Relaxed structures: amorphous Si91Mg9 oxynitride with 77% N

A learned potential made each cell by melting and quenching, and DFT then relaxed it at 0 K.

A cell of the glass, with its volume free (Mg4N46O13Si39), relaxed in r2SCAN+rVV10:
102
Lattice="10.5363 0 0 0 10.5363 0 0 0 10.5363" pbc="T T T"
N 6.707 9.895 0.109
Si 2.415 9.279 0.157
N 7.006 7.11 0.43
Si 7.845 8.689 0.378
Si 5.04 10.238 0.436
N 1.674 7.747 0.567
O 3.952 9.057 0.688
N 9.388 1.25 0.787
Mg 10.116 9.908 0.79
N 2.84 2.336 1.112
N 1.584 10.496 1.094
Si 1.802 3.793 1.266
Mg 7.245 1.297 1.543
N 5.195 0.845 1.611
N 8.341 5.478 1.632
N 5.303 5.688 1.677
N 0.114 3.667 1.89
N 8.715 8.91 1.865
Si 6.826 6.368 2.083
Si 9.862 2.111 2.19
Si 4.052 1.834 2.309
Si 1.478 7.499 2.266
Si 9.748 5.027 2.454
N 2.634 4.518 2.614
N 0.401 6.248 2.673
Si 1.744 0.253 2.779
Si 4.356 4.777 2.835
N 8.375 2.309 2.948
N 4.908 3.142 3.08
N 0.456 1.253 3.215
N 2.724 6.909 3.34
N 1.543 9.085 3.316
N 6.913 7.44 3.404
Si 8.295 8.577 3.438
N 3.164 0.831 3.533
Si 1.697 5.509 3.691
O 9.012 4.786 3.955
Si 8.553 3.171 4.349
O 4.64 5.472 4.348
Si 2.93 8.237 4.319
N 4.41 9.083 4.466
N 9.656 8.269 4.596
Si 6.022 8.394 4.625
O 5.476 1.103 4.735
Si 5.472 2.734 4.66
Si 0.618 9.039 4.849
N 7.441 9.394 4.799
Si 4.109 0.243 4.906
Si 0.555 1.573 4.935
N 7.033 3.27 5.117
N 1.005 5.178 5.19
N 9.899 2.734 5.345
O 0.595 0.006 5.425
Mg 9.543 6.003 5.46
N 1.832 8.163 5.676
N 1.761 2.45 5.794
N 4.392 3.366 5.893
Si 4.464 5.089 5.944
Si 8.583 8.718 5.922
O 5.861 7.668 6.046
Si 0.678 3.755 6.065
O 6.113 5.296 6.532
N 3.623 0.596 6.578
Si 7.16 3.961 6.635
Si 3.21 2.345 6.748
N 8.368 7.274 6.78
N 8.608 4.69 6.934
N 3.637 6.211 6.915
O 9.53 9.478 7.037
Si 6.784 6.818 7.092
Si 2.369 7.448 7.14
O 6.599 3.026 7.834
N 0.532 4.128 7.793
N 3.592 8.56 7.793
O 7.439 0.025 8.032
Si 3.611 10.247 8.116
Si 4.433 7.15 8.243
N 3.054 2.887 8.311
Si 9.498 4.465 8.312
Si 8.966 10.103 8.429
N 1.371 7.028 8.452
Mg 9.906 7.493 8.479
N 6.057 6.989 8.582
O 9.796 0.899 8.671
Si 1.722 3.61 8.963
N 4.855 0.18 9.208
Si 6.489 0.4 9.262
Si 7.134 3.28 9.346
N 8.858 3.332 9.426
O 9.233 5.849 9.389
N 2.352 10.419 9.358
N 9.073 8.957 9.694
N 3.915 6.501 9.769
Si 9.83 1.992 9.887
Si 2.155 6.43 9.904
O 6.813 1.847 10.04
N 0.929 2.397 9.953
N 6.656 4.759 9.987
N 1.796 4.79 10.316
Si 5.512 6.118 10.323
Si 2.074 1.259 10.466
Si 8.03 5.658 10.513

A cell of the glass, with its volume free (Mg4N44O14Si38), relaxed in r2SCAN+rVV10:
100
Lattice="10.4047 0 0 0 10.4047 0 0 0 10.4047" pbc="T T T"
Si 4.793 5.374 0.061
Mg 2.416 9.206 0.2
N 9.966 7.224 0.398
O 4.263 8.843 0.474
N 8.746 3.539 0.668
Si 8.551 8.259 0.668
N 5.008 1.282 0.9
N 0.457 9.741 0.942
Si 3.214 1.451 1.206
Mg 0.623 3.834 1.2
O 7.121 7.559 1.219
N 2.084 7.427 1.286
O 1.275 2.025 1.451
O 4.143 5.632 1.497
Si 0.541 7.922 1.636
N 2.741 0.085 2.141
Si 1.112 0.488 2.063
O 8.303 1.351 2.083
N 8.575 9.121 2.198
Si 5.357 2.247 2.253
N 3.686 2.819 2.258
Si 8.268 2.952 2.286
Si 2.901 6.34 2.281
Mg 3.995 8.937 2.514
N 6.674 3.485 2.625
Si 7.11 8.319 2.756
N 1.874 4.938 2.926
Si 8.816 0.153 3.045
N 0.062 7.296 3.193
N 5.819 9.235 3.302
N 0.074 0.56 3.417
N 9.478 3.171 3.626
Si 2.998 3.608 3.619
N 3.426 7.187 3.632
N 5.622 1.625 3.864
Si 0.758 5.903 3.934
O 7.699 7.301 3.919
Si 6.102 3.255 4.266
Si 6.107 0.079 4.427
N 7.874 0.113 4.498
Si 0.184 1.93 4.45
N 4.566 4.133 4.504
Si 9.229 7.43 4.471
N 1.777 2.765 4.767
N 9.624 5.667 4.919
Si 8.984 4.045 5.036
Si 3.029 6.914 5.201
N 7.366 3.566 5.439
N 1.484 6.154 5.444
N 9.592 8.62 5.635
Si 8.878 10.167 5.828
N 9.924 1.189 5.937
N 5.279 0.039 6.015
Si 4.528 4.45 6.223
N 2.834 8.297 6.239
N 3.92 6.007 6.421
Si 2.184 2.921 6.472
N 9.957 3.729 6.497
Si 0.36 5.362 6.56
N 3.84 2.877 6.652
Si 4.09 9.392 6.802
O 7.89 5.605 6.871
Mg 0.795 8.445 6.932
Si 4.618 1.379 7.085
Si 7.326 4.1 7.107
O 1.81 4.454 7.295
O 8.047 10.346 7.253
Si 10.188 2.102 7.388
N 5.72 4.298 7.434
N 3.373 0.328 7.494
Si 3.368 7.146 7.596
N 1.44 2.019 7.666
O 7.521 7.893 7.831
N 10.15 6.522 7.871
Si 8.417 6.58 8.015
N 4.485 8.29 8.061
Si 2.117 0.691 8.509
Si 7.599 9.381 8.471
N 5.366 1.852 8.581
N 8.049 3.5 8.579
N 2.208 6.642 8.728
N 1.124 9.701 8.679
Si 5.183 3.533 8.87
Si 2.25 4.894 8.918
N 9.79 1.396 9.034
N 3.764 4.367 9.411
N 6.183 9.676 9.36
O 8.067 6.01 9.52
Si 0.527 6.443 9.529
Si 5.111 8.355 9.629
Si 8.569 2.313 9.71
N 8.774 9.27 9.684
Si 10.23 10.152 9.702
O 5.335 6.74 9.809
Si 5.891 0.869 9.913
N 0.91 4.827 9.922
O 2.724 1.059 10.001
Si 7.702 4.512 9.992
O 7.396 1.367 10.196
N 6.05 4.228 10.247

A cell of the glass, with its volume free (Mg3N44O13Si38), relaxed in r2SCAN+rVV10:
98
Lattice="10.3418 0 0 0 10.3418 0 0 0 10.3418" pbc="T T T"
O 5.719 1.06 0.16
O 8.518 4.359 0.176
O 3.492 2.473 0.32
Si 7.115 7.003 0.267
Si 9.527 1.376 0.726
N 3.926 7.412 0.763
O 4.5 4.655 0.88
Si 1.808 10.307 0.944
N 1.522 8.519 1.284
Si 3.443 3.469 1.625
N 0.545 0.821 1.695
Si 8.445 3.998 1.743
Si 3.192 8.53 1.797
N 3.382 10.227 1.755
N 8.961 2.395 1.916
N 2.433 4.891 1.881
Si 3.735 6.091 1.93
N 7.228 6.745 1.999
N 6.972 3.91 2.535
N 9.606 5.045 2.465
Si 0.963 4.786 2.717
Si 10.277 1.936 2.985
Si 6.462 5.398 3.019
N 3.559 2.457 3.053
O 8.461 9.301 3.114
Si 4.055 0.737 3.168
N 4.845 5.812 3.198
N 3.19 7.595 3.186
N 1.033 3.197 3.323
Si 7.6 7.893 3.261
Mg 7.319 1.986 3.363
Mg 1.154 8.023 3.501
N 5.69 0.685 3.637
N 0.928 6.038 3.982
N 6.066 8.251 4.037
Si 9.531 5.705 4.068
O 8.828 7.159 4.135
N 9.354 1.366 4.229
Si 4.579 7.248 4.156
Si 2.402 2.906 4.342
O 3.114 10.208 4.29
Si 9.208 10.086 4.454
O 6.938 5.662 4.602
Si 6.159 9.842 4.762
N 0.462 9.378 4.958
O 1.857 1.679 5.281
Si 1.875 0.04 5.369
N 2.621 4.264 5.371
N 9.841 4.566 5.369
Si 1.158 5.148 5.482
N 7.776 10.059 5.498
N 4.167 7.049 5.829
Si 6.433 5.693 6.18
N 5.158 9.737 6.177
O 5.876 2.101 6.513
N 5.048 4.736 6.493
Si 3.479 5.418 6.557
Mg 0.286 7.962 6.719
Si 9.039 4.84 6.843
N 1.684 6.086 6.795
N 7.399 4.443 6.917
Si 5.067 8.136 6.864
N 9.234 6.506 6.998
N 6.554 7.234 7.044
N 2.225 10.065 7.046
Si 8.097 0.05 7.133
Si 5.35 0.717 7.254
Si 5.978 3.551 7.283
N 9.474 0.941 7.847
N 8.761 8.949 7.835
O 1.475 2.361 7.927
Si 8.105 7.348 7.874
N 6.717 0.298 8.184
Si 2.391 1.071 8.176
N 9.76 4.089 8.201
N 4.085 1.272 8.28
Si 10.223 2.443 8.368
N 4.273 8.466 8.402
Si 2.66 9.088 8.419
N 3.385 5.351 8.507
Si 1.832 6.08 8.525
N 1.668 7.8 8.744
N 5.486 3.472 8.979
Si 9.387 9.913 9.085
N 2.055 0.026 9.544
Si 4.769 4.947 9.526
Si 9.412 5.27 9.506
N 8.352 6.67 9.47
Si 4.742 2.069 9.656
N 5.776 6.275 9.731
Si 4.978 7.78 9.807
N 0.63 5.963 9.882
Si 6.793 10.308 9.899
O 10.328 2.238 9.965
O 9.991 8.81 10.094
Si 0.817 7.708 10.233
N 8.414 0.349 10.31
N 6.425 8.646 10.279

A cell of the glass, with its volume free (Mg4N44O14Si38), relaxed in r2SCAN+rVV10:
100
Lattice="10.3813 0 0 0 10.3813 0 0 0 10.3813" pbc="T T T"
O 7.971 6.626 0.266
O 5.811 2.447 0.496
O 6.26 10.067 0.654
O 1.895 2.973 0.873
Si 8.098 5.043 0.913
N 9.115 3.585 1.029
N 10.026 8.159 0.983
Si 5.167 5.064 1.343
Mg 1.214 1.164 1.504
O 1.89 9.519 1.561
N 4.215 6.491 1.686
N 9.585 1.108 2.029
N 6.731 5.194 2.03
Mg 8.395 7.691 1.975
Si 5.817 2.596 2.145
Si 0.771 8.402 2.149
Si 2.72 3.286 2.225
N 4.448 3.73 2.174
Si 6.153 9.999 2.262
Si 9.005 2.642 2.451
O 1.711 7.214 2.605
N 9.105 5.742 2.749
O 7.745 9.563 2.677
N 1.869 4.698 2.844
Si 2.815 6.099 2.835
N 4.937 8.991 2.81
N 5.526 1.087 2.895
N 2.601 1.798 3.048
Mg 3.382 10.223 2.966
N 7.364 2.869 3.104
Si 5.013 7.368 3.063
Si 9.212 10.294 3.117
Si 0.163 4.857 3.482
Si 7.514 5.732 3.507
N 0.043 9.107 3.478
N 10.001 3.231 3.734
N 6.635 7.273 3.744
N 3.872 6.525 4.112
Si 5.516 1.12 4.656
Si 2.672 1.75 4.749
N 9.332 0.373 4.776
Si 7.29 3.285 4.841
O 2.323 9.103 4.827
O 0.472 5.572 4.943
Si 0.662 9.763 5.017
N 3.976 0.602 5.079
N 7.434 5.02 5.089
N 1.177 1.06 5.236
Si 10.096 2.148 5.151
Si 6.521 8.478 5.187
N 6.629 10.276 5.228
N 5.703 2.749 5.272
N 3.13 3.159 5.65
Si 8.048 0.679 5.845
N 8.315 2.355 5.804
Si 4.03 6.766 5.763
N 4.878 8.28 5.834
Si 3.601 9.528 5.834
N 7.883 7.812 6.065
N 0.352 3.21 6.34
Si 0.264 4.904 6.429
Si 4.661 3.545 6.466
Si 7.849 6.053 6.468
N 0.292 8.809 6.512
N 4.271 5.346 6.724
O 2.621 7.218 6.815
Si 1.962 3.212 6.914
O 9.336 5.635 7
Si 9.022 8.686 7.082
N 8.522 10.345 7.31
N 2.902 9.79 7.381
N 1.608 4.847 7.544
Si 1.665 8.62 7.536
Si 2.935 5.814 7.772
N 6.899 6.014 7.882
N 2.724 2.322 8.07
N 5.532 3.304 8.087
Si 3.201 0.773 8.5
N 8.881 7.949 8.635
Si 8.901 0.806 8.733
Si 6.249 4.72 8.822
N 4.934 0.583 8.906
O 9.859 2.248 9.039
Si 7.432 7.158 9.127
O 3.206 6.424 9.209
N 1.265 8.42 9.185
N 7.581 1.638 9.33
Si 5.905 1.97 9.259
N 5.954 7.975 9.423
Mg 1.401 2.482 9.53
N 7.642 4.315 9.709
O 9.7 10.19 9.693
Si 10.023 8.579 9.771
Si 5.292 9.509 9.834
N 2.245 0.564 9.897
Si 8.565 2.95 9.893
N 5.292 5.425 10.07
Si 4.51 7.039 10.063
N 3.862 8.684 10.302
Si 2.328 9.34 10.275

A cell of the glass, with its volume free (Mg4N46O13Si39), relaxed in r2SCAN+rVV10:
102
Lattice="10.3827 0 0 0 10.3827 0 0 0 10.3827" pbc="T T T"
Si 5.73 2.072 0.005
N 4.211 1.003 0.051
O 3.245 5.425 0.107
N 9.824 8.234 0.201
O 9.152 5.041 0.294
N 7.154 1.172 0.503
O 6.357 9.039 0.641
Si 0.439 9.732 0.644
O 7.519 6.869 0.718
N 1.39 3.505 0.843
Si 9.164 6.736 0.876
N 9.645 0.449 1.198
Si 2.291 4.805 1.336
Si 2.473 7.901 1.469
N 5.213 2.686 1.556
Si 4.167 1.325 1.699
Mg 9.857 3.477 1.669
Si 6.639 10.278 1.667
N 1.37 9.125 1.886
N 1.69 6.332 1.954
O 2.675 1.603 2.25
O 5.656 5.494 2.284
N 3.842 7.95 2.4
N 5.092 0.136 2.45
Si 5.131 4.026 2.511
N 9.322 6.597 2.52
N 3.374 4.247 2.693
Si 9.145 0.694 2.843
Mg 7.235 6.569 2.803
N 8.696 2.372 2.995
N 7.743 10.012 3.027
Mg 3.724 6.186 3.25
Si 0.451 6.63 3.236
Si 4.297 9.262 3.309
Si 2.7 2.803 3.352
Si 1.28 9.491 3.52
O 1.189 3.047 3.85
N 0.052 0.264 3.952
O 5.91 3.517 3.994
Si 7.545 2.693 4.147
N 2.842 9.934 4.1
O 0.425 5.35 4.23
N 1.022 7.932 4.216
N 5.578 8.777 4.359
N 3.754 2.148 4.507
Si 6.903 9.959 4.613
N 6.655 1.33 4.766
N 6.742 6.386 4.753
Si 0.983 4.137 5.08
Si 5.285 2.316 5.155
N 3.882 6.4 5.215
Si 5.363 7.232 5.164
Si 3.104 0.753 5.267
N 7.987 3.785 5.42
Si 0.185 0.537 5.696
Si 7.436 5.378 5.897
Si 1.342 8.102 5.895
N 2.452 4.139 6.036
N 4.537 0.203 6.061
N 1.704 1.308 6.12
N 7.728 9.397 6.128
O 0.431 9.406 6.262
N 9.169 1.281 6.422
N 0.139 3.52 6.401
Si 2.824 5.772 6.413
N 1.224 6.527 6.546
O 2.818 8.508 6.529
Si 8.959 2.981 6.609
N 8.577 6.488 6.603
N 5.234 2.654 6.854
N 5.555 7.794 6.872
Si 7.487 7.904 6.947
Si 1.672 2.85 6.996
Si 4.221 9.133 6.952
N 6.253 5.156 7.209
Si 8.084 0.286 7.369
Si 10.125 6.376 7.395
Si 5.163 0.975 7.506
Si 6.37 3.555 7.897
Si 5.276 6.342 7.858
N 6.697 0.84 8.042
N 3.587 5.957 8.004
N 8.146 3.51 8.06
O 10.177 7.853 8.082
N 4.129 10.062 8.354
O 10.238 5.17 8.492
N 2.039 2.816 8.614
N 7.627 8.038 8.683
N 9.051 10.332 8.861
Mg 3.651 3.945 9.051
Si 9.194 8.652 9.068
Si 9.269 4.094 9.268
N 5.612 3.389 9.376
N 5.303 6.933 9.479
Si 3.606 6.805 9.595
Si 3.176 10.154 9.748
N 9.759 2.528 9.925
Si 1.193 2.267 9.988
N 1.53 0.405 10.065
Si 6.633 7.783 10.059
Si 8.758 1.061 10.203
N 2.85 8.246 10.162

A cell of the glass, with its volume free (Mg4N46O13Si39), relaxed in r2SCAN+rVV10:
102
Lattice="10.4549 0 0 0 10.4549 0 0 0 10.4549" pbc="T T T"
N 5.741 3.2 0.037
Mg 1.181 6.32 0.11
N 5.253 8.541 0.114
N 0.094 8.128 0.15
Si 6.76 9.421 0.212
N 1.091 4.059 0.337
N 8.037 3.224 0.74
Si 9.762 3.463 0.709
Si 3.827 9.243 0.826
N 6.997 5.696 1.029
N 4.188 0.416 1.235
Si 2.727 1.353 1.274
N 2.819 5.837 1.37
Si 6.652 2.739 1.553
Si 10.089 8.744 1.645
Si 2.118 4.343 1.688
N 3.118 2.949 1.846
N 9.661 4.98 1.779
O 7.079 9.368 1.82
Si 8.42 6.058 1.983
N 10.222 2.567 2.097
N 9.51 10.405 2.067
N 3.129 8.49 2.179
N 1.725 0.419 2.333
N 8.947 7.603 2.258
N 6.763 1.28 2.463
Si 6.177 5.364 2.547
Si 3.436 6.847 2.536
Si 5.23 0.491 2.597
Si 0.201 1.104 2.723
N 5.727 3.74 2.685
O 5.111 6.607 2.75
Si 8.006 0.027 2.887
Si 10.272 3.986 3.063
Si 4.18 3.134 3.208
O 1.363 4.436 3.181
N 0.557 8.537 3.176
Si 2.018 9.379 3.179
Mg 6.458 8.069 3.467
N 7.514 5.845 3.568
N 4.394 1.549 3.733
N 5.273 9.682 3.734
Si 9.54 7.932 3.84
O 2.98 6.659 4.094
N 8.224 9.054 4.206
O 0.335 1.639 4.322
O 3.755 4.179 4.354
N 9.343 3.888 4.524
Si 4.119 0.07 4.645
N 8.302 1.071 4.603
Mg 6.36 1.758 4.703
N 2.59 9.78 4.787
Si 8.545 5.389 4.922
Si 3.647 5.592 5.125
N 9.67 6.766 5.063
Si 9.5 2.258 5.169
Si 8.701 10.069 5.464
O 5.082 6.226 5.671
O 6.134 3.214 5.804
O 4.807 0.604 6
N 10.391 10.086 6.026
Si 1.618 9.629 6.225
O 8 5.316 6.446
N 2.749 5.505 6.523
Si 0.012 6.912 6.616
N 1.453 7.937 6.711
N 9.583 2.144 6.943
O 0.202 5.246 6.91
N 8.113 10.028 7.08
Si 5.364 6.276 7.323
Si 5.932 3.257 7.355
N 2.579 0.036 7.496
Si 9.709 0.398 7.454
Si 4.334 0.481 7.536
Si 1.63 4.755 7.545
Si 2.595 6.929 7.488
N 6.769 7.255 7.681
Si 8.127 6.19 7.874
N 5.372 4.726 8.02
N 4.12 7.287 8.028
N 9.471 7.335 7.963
Si 7.039 8.993 7.963
N 5.394 9.654 8.091
N 2.075 3.351 8.246
N 4.827 1.956 8.265
N 7.246 2.477 8.257
Si 8.828 3.096 8.32
O 1.782 6.087 8.684
N 0.083 10.083 8.763
N 8.24 4.835 8.96
Si 4.43 8.597 9.038
Si 1.831 10.382 9.109
Mg 3.983 3.682 9.178
Si 9.636 8.588 9.25
Si 6.155 1.872 9.412
N 9.934 2.702 9.538
N 7.914 8.908 9.521
Si 1.201 2.834 9.572
N 2.946 9.207 9.776
N 1.989 1.362 10.136
O 6.561 0.562 10.247
Si 7.163 4.42 10.283
